Relaxed crystal structures

La6Rh3Te (P21/m), relaxed in r2SCAN+rVV10:
{"group": "P2_1/m", "cell": {"a": 12.109, "b": 4.239, "c": 12.336, "beta": 108.11}, "sites": [["La", "2e", 0.0312, 0.25, 0.4], ["La", "2e", 0.1116, 0.25, 0.9575], ["La", "2e", 0.3513, 0.25, 0.5504], ["La", "2e", 0.5759, 0.25, 0.9069], ["La", "2e", 0.7382, 0.25, 0.2219], ["La", "2e", 0.8017, 0.25, 0.741], ["Rh", "2e", 0.0273, 0.25, 0.1663], ["Rh", "2e", 0.3445, 0.25, 0.9227], ["Rh", "2e", 0.8163, 0.25, 0.5025], ["Te", "2e", 0.4353, 0.25, 0.3166]]}

La6Ir3Ag (P21/m), relaxed in r2SCAN+rVV10:
{"group": "P2_1/m", "cell": {"a": 12.156, "b": 4.267, "c": 12.128, "beta": 109.26}, "sites": [["La", "2e", 0.0464, 0.25, 0.3722], ["La", "2e", 0.2377, 0.25, 0.7894], ["La", "2e", 0.4094, 0.25, 0.5709], ["La", "2e", 0.4492, 0.25, 0.1068], ["La", "2e", 0.7352, 0.25, 0.7345], ["La", "2e", 0.9041, 0.25, 0.0456], ["Ir", "2e", 0.4224, 0.25, 0.3398], ["Ir", "2e", 0.6695, 0.25, 0.0458], ["Ir", "2e", 0.9961, 0.25, 0.7992], ["Ag", "2e", 0.7998, 0.25, 0.4358]]}

La6Ir3Te (P21/m), relaxed in r2SCAN+rVV10:
{"group": "P2_1/m", "cell": {"a": 12.102, "b": 4.284, "c": 12.263, "beta": 107.8}, "sites": [["La", "2e", 0.0353, 0.25, 0.4029], ["La", "2e", 0.1109, 0.25, 0.96], ["La", "2e", 0.3532, 0.25, 0.5558], ["La", "2e", 0.5763, 0.25, 0.9098], ["La", "2e", 0.7458, 0.25, 0.222], ["La", "2e", 0.8041, 0.25, 0.7385], ["Ir", "2e", 0.0258, 0.25, 0.1686], ["Ir", "2e", 0.3429, 0.25, 0.9219], ["Ir", "2e", 0.8138, 0.25, 0.4962], ["Te", "2e", 0.4312, 0.25, 0.3163]]}

La6Rh3Pd (P21/m), relaxed in r2SCAN+rVV10:
{"group": "P2_1/m", "cell": {"a": 11.991, "b": 4.166, "c": 12.207, "beta": 110.62}, "sites": [["La", "2e", 0.052, 0.25, 0.3912], ["La", "2e", 0.2359, 0.25, 0.7707], ["La", "2e", 0.4012, 0.25, 0.5672], ["La", "2e", 0.4454, 0.25, 0.1063], ["La", "2e", 0.7428, 0.25, 0.7347], ["La", "2e", 0.9039, 0.25, 0.0528], ["Rh", "2e", -0.0025, 0.25, 0.7897], ["Rh", "2e", 0.42, 0.25, 0.3398], ["Rh", "2e", 0.6694, 0.25, 0.0541], ["Pd", "2e", 0.808, 0.25, 0.4357]]}

La6Ir3Sn (P21/m), relaxed in r2SCAN+rVV10:
{"group": "P2_1/m", "cell": {"a": 11.775, "b": 4.349, "c": 12.298, "beta": 107.57}, "sites": [["La", "2e", 0.033, 0.25, 0.3963], ["La", "2e", 0.1058, 0.25, 0.9469], ["La", "2e", 0.3635, 0.25, 0.5409], ["La", "2e", 0.5809, 0.25, 0.913], ["La", "2e", 0.7156, 0.25, 0.2344], ["La", "2e", 0.7875, 0.25, 0.7384], ["Ir", "2e", 0.0415, 0.25, 0.1657], ["Ir", "2e", 0.3415, 0.25, 0.9155], ["Ir", "2e", 0.817, 0.25, 0.5014], ["Sn", "2e", 0.4462, 0.25, 0.3022]]}

La6Rh3Ir (P21/m), relaxed in r2SCAN+rVV10:
{"group": "P2_1/m", "cell": {"a": 12.089, "b": 4.138, "c": 11.83, "beta": 110}, "sites": [["La", "2e", 0.0523, 0.25, 0.3957], ["La", "2e", 0.2268, 0.25, 0.7561], ["La", "2e", 0.3961, 0.25, 0.5736], ["La", "2e", 0.4395, 0.25, 0.1037], ["La", "2e", 0.7427, 0.25, 0.7102], ["La", "2e", 0.8935, 0.25, 0.0422], ["Rh", "2e", 0.9962, 0.25, 0.8072], ["Rh", "2e", 0.42, 0.25, 0.3422], ["Rh", "2e", 0.6668, 0.25, 0.064], ["Ir", "2e", 0.8096, 0.25, 0.4514]]}

La6Ir3Cd (P21/m), relaxed in r2SCAN+rVV10:
{"group": "P2_1/m", "cell": {"a": 12.229, "b": 4.258, "c": 12.347, "beta": 108.93}, "sites": [["La", "2e", 0.0335, 0.25, 0.3967], ["La", "2e", 0.108, 0.25, 0.9503], ["La", "2e", 0.3528, 0.25, 0.543], ["La", "2e", 0.571, 0.25, 0.9111], ["La", "2e", 0.7251, 0.25, 0.2307], ["La", "2e", 0.7962, 0.25, 0.739], ["Ir", "2e", 0.043, 0.25, 0.1661], ["Ir", "2e", 0.3407, 0.25, 0.9251], ["Ir", "2e", 0.8139, 0.25, 0.4991], ["Cd", "2e", 0.4432, 0.25, 0.3039]]}

La6Rh3Pd (P21/m), relaxed in PBEsol:
{"group": "P2_1/m", "cell": {"a": 11.883, "b": 4.128, "c": 12.102, "beta": 110.66}, "sites": [["La", "2e", 0.0486, 0.25, 0.3906], ["La", "2e", 0.2375, 0.25, 0.7703], ["La", "2e", 0.4002, 0.25, 0.5671], ["La", "2e", 0.4446, 0.25, 0.1077], ["La", "2e", 0.7452, 0.25, 0.7293], ["La", "2e", 0.9015, 0.25, 0.0499], ["Rh", "2e", 1, 0.25, 0.7896], ["Rh", "2e", 0.4203, 0.25, 0.3409], ["Rh", "2e", 0.6681, 0.25, 0.0558], ["Pd", "2e", 0.8072, 0.25, 0.4385]]}
